Relaxed structures: I-42d CuPN2(101) on Fm-3m PbSe(100)

2 cells of CuPN2(101) on 2 of PbSe(100), with [010] along [011]; the film is strained by −2.0% and −2.4% in the plane and +1.8% along its normal. The learned potential PET-MAD placed the film on the substrate, for up to three pairs of terminations. DFT then relaxed up to 6 Å on each side of the interface, with the rest of the substrate held and the rest of the film rigid, and the same atoms of each slab alone.

The interface (20 Cu, 40 N, 20 P, 16 Pb and 16 Se atoms), relaxed in r2SCAN+rVV10:
112
Lattice="4.3452 0 0 0 8.6904 0 0 0 57.6" pbc="T T F"
Pb 2.167 2.171 7.145
Se 4.343 4.338 7.125
Pb 2.167 6.516 7.145
Se 4.343 8.683 7.125
Pb 4.342 0 10.023
Se 2.168 2.169 10.03
Pb 4.342 4.345 10.023
Se 2.168 6.514 10.03
Se 0 0 13.232
Pb 2.173 2.173 13.232
Se 0 4.345 13.232
Pb 2.173 6.518 13.232
Pb 0 0 16.304
Se 2.173 2.173 16.304
Pb 0 4.345 16.304
Se 2.173 6.518 16.304
Se 0 0 19.377
Pb 2.173 2.173 19.377
Se 0 4.345 19.377
Pb 2.173 6.518 19.377
Pb 0 0 22.449
Se 2.173 2.173 22.449
Pb 0 4.345 22.449
Se 2.173 6.518 22.449
Se 4.33 0.026 25.407
Se 4.341 4.355 25.45
Pb 2.183 6.488 25.418
Pb 2.177 2.243 25.493
Se 2.123 6.199 28.477
Pb 0.173 8.591 28.56
Se 2.138 2.08 28.757
Pb 0.537 4.193 29.763
Cu 2.393 7.228 30.464
N 3.764 8.525 30.878
Cu 2.538 1.385 31.031
N 3.486 2.841 32.087
N 1.321 7.142 32.148
P 2.355 4.052 32.18
P 0.211 8.329 32.24
N 1.002 1.036 32.702
N 3.162 5.371 32.787
P 0.22 2.385 33.209
P 2.411 6.718 33.261
N 1.323 3.575 33.452
N 3.518 7.924 33.491
Cu 2.36 0.755 34.196
Cu 0.202 5.067 34.207
N 3.844 2.117 34.701
N 1.665 6.473 34.731
Cu 2.385 3.5 35.135
Cu 0.226 7.867 35.165
N 1.318 0.668 36.03
N 3.488 5.007 36.03
P 0.225 1.88 36.152
P 2.401 6.222 36.163
N 0.987 3.234 36.675
N 3.16 7.579 36.675
P 2.408 0.244 37.181
P 0.235 4.589 37.181
N 3.48 1.466 37.309
N 1.308 5.812 37.309
Cu 2.38 2.97 38.193
Cu 0.207 7.316 38.193
N 3.867 4.327 38.636
N 1.694 8.673 38.636
Cu 0.204 1.345 39.081
Cu 2.377 5.69 39.081
N 1.308 2.843 39.962
N 3.48 7.189 39.962
P 0.237 4.067 40.092
P 2.409 8.412 40.092
N 3.16 1.079 40.594
N 0.987 5.424 40.594
P 2.408 2.434 41.1
P 0.235 6.779 41.1
N 3.48 3.656 41.228
N 1.308 8.001 41.228
Cu 0.207 0.815 42.112
Cu 2.38 5.16 42.112
N 1.694 2.172 42.555
N 3.867 6.517 42.555
Cu 0.204 3.534 42.999
Cu 2.377 7.88 42.999
N 3.48 0.688 43.88
N 1.308 5.033 43.88
P 2.409 1.911 44.011
P 0.237 6.257 44.011
N 3.16 3.268 44.513
N 0.987 7.614 44.513
P 0.23 0.282 45.029
P 2.4 4.624 45.039
N 1.315 1.498 45.155
N 3.485 5.842 45.152
Cu 0.208 3.022 46.031
Cu 2.389 7.345 46.021
N 3.827 0.017 46.444
N 1.67 4.377 46.471
Cu 2.412 1.413 46.998
Cu 0.216 5.749 46.963
N 3.523 2.907 47.709
N 1.33 7.26 47.713
P 0.242 8.486 47.927
P 2.416 4.078 47.964
N 1.01 1.141 48.338
N 3.186 5.468 48.417
P 2.391 6.856 48.976
N 3.459 8.1 49.026
P 0.195 2.421 49.067
N 1.329 3.659 49.073
Cu 0.429 5.285 49.72
N 1.761 6.559 50.402
Cu 0.244 7.617 50.52

The strained slab of I-42d CuPN2(101) alone (20 Cu, 40 N and 20 P atoms), relaxed in r2SCAN+rVV10:
80
Lattice="4.3452 0 0 0 8.6904 0 0 0 33.6" pbc="T T F"
Cu 2.347 7.606 6.797
N 3.885 8.594 6.985
Cu 2.588 1.245 7.592
N 3.502 2.832 8.299
P 2.373 4.054 8.331
N 1.29 7.09 8.337
P 0.206 8.313 8.408
N 1.01 1.019 8.927
N 3.18 5.347 9.018
P 0.231 2.389 9.414
P 2.411 6.688 9.451
N 1.339 3.568 9.655
N 3.509 7.908 9.666
Cu 2.368 0.722 10.428
Cu 0.215 5.024 10.417
N 3.847 2.111 10.909
N 1.665 6.475 10.931
Cu 2.385 3.496 11.328
Cu 0.216 7.872 11.344
N 1.318 0.66 12.237
N 3.492 5.003 12.228
P 0.229 1.873 12.359
P 2.401 6.22 12.361
N 0.991 3.228 12.879
N 3.163 7.573 12.879
P 2.411 0.238 13.384
P 0.239 4.583 13.384
N 3.484 1.461 13.513
N 1.311 5.806 13.513
Cu 2.383 2.965 14.397
Cu 0.21 7.31 14.397
N 3.87 4.322 14.84
N 1.698 8.667 14.84
Cu 0.208 1.339 15.284
Cu 2.381 5.684 15.284
N 1.311 2.838 16.165
N 3.484 7.183 16.165
P 0.24 4.061 16.295
P 2.413 8.406 16.295
N 3.163 1.073 16.798
N 0.991 5.418 16.798
P 2.411 2.428 17.303
P 0.239 6.773 17.303
N 3.484 3.65 17.432
N 1.311 7.995 17.432
Cu 0.21 0.809 18.316
Cu 2.383 5.154 18.316
N 1.698 2.166 18.759
N 3.87 6.512 18.759
Cu 0.208 3.529 19.203
Cu 2.381 7.874 19.203
N 3.484 0.682 20.084
N 1.311 5.027 20.084
P 2.413 1.905 20.214
P 0.24 6.251 20.214
N 3.163 3.263 20.717
N 0.991 7.608 20.717
P 0.234 0.276 21.233
P 2.404 4.618 21.243
N 1.318 1.492 21.359
N 3.489 5.836 21.355
Cu 0.211 3.017 22.235
Cu 2.392 7.339 22.225
N 3.83 0.011 22.648
N 1.673 4.372 22.675
Cu 2.415 1.407 23.202
Cu 0.22 5.744 23.167
N 3.526 2.901 23.913
N 1.333 7.254 23.917
P 0.246 8.481 24.131
P 2.42 4.072 24.168
N 1.013 1.136 24.541
N 3.189 5.462 24.621
P 2.394 6.85 25.18
N 3.462 8.094 25.23
P 0.199 2.415 25.271
N 1.333 3.653 25.277
Cu 0.432 5.28 25.924
N 1.764 6.553 26.606
Cu 0.247 7.611 26.724
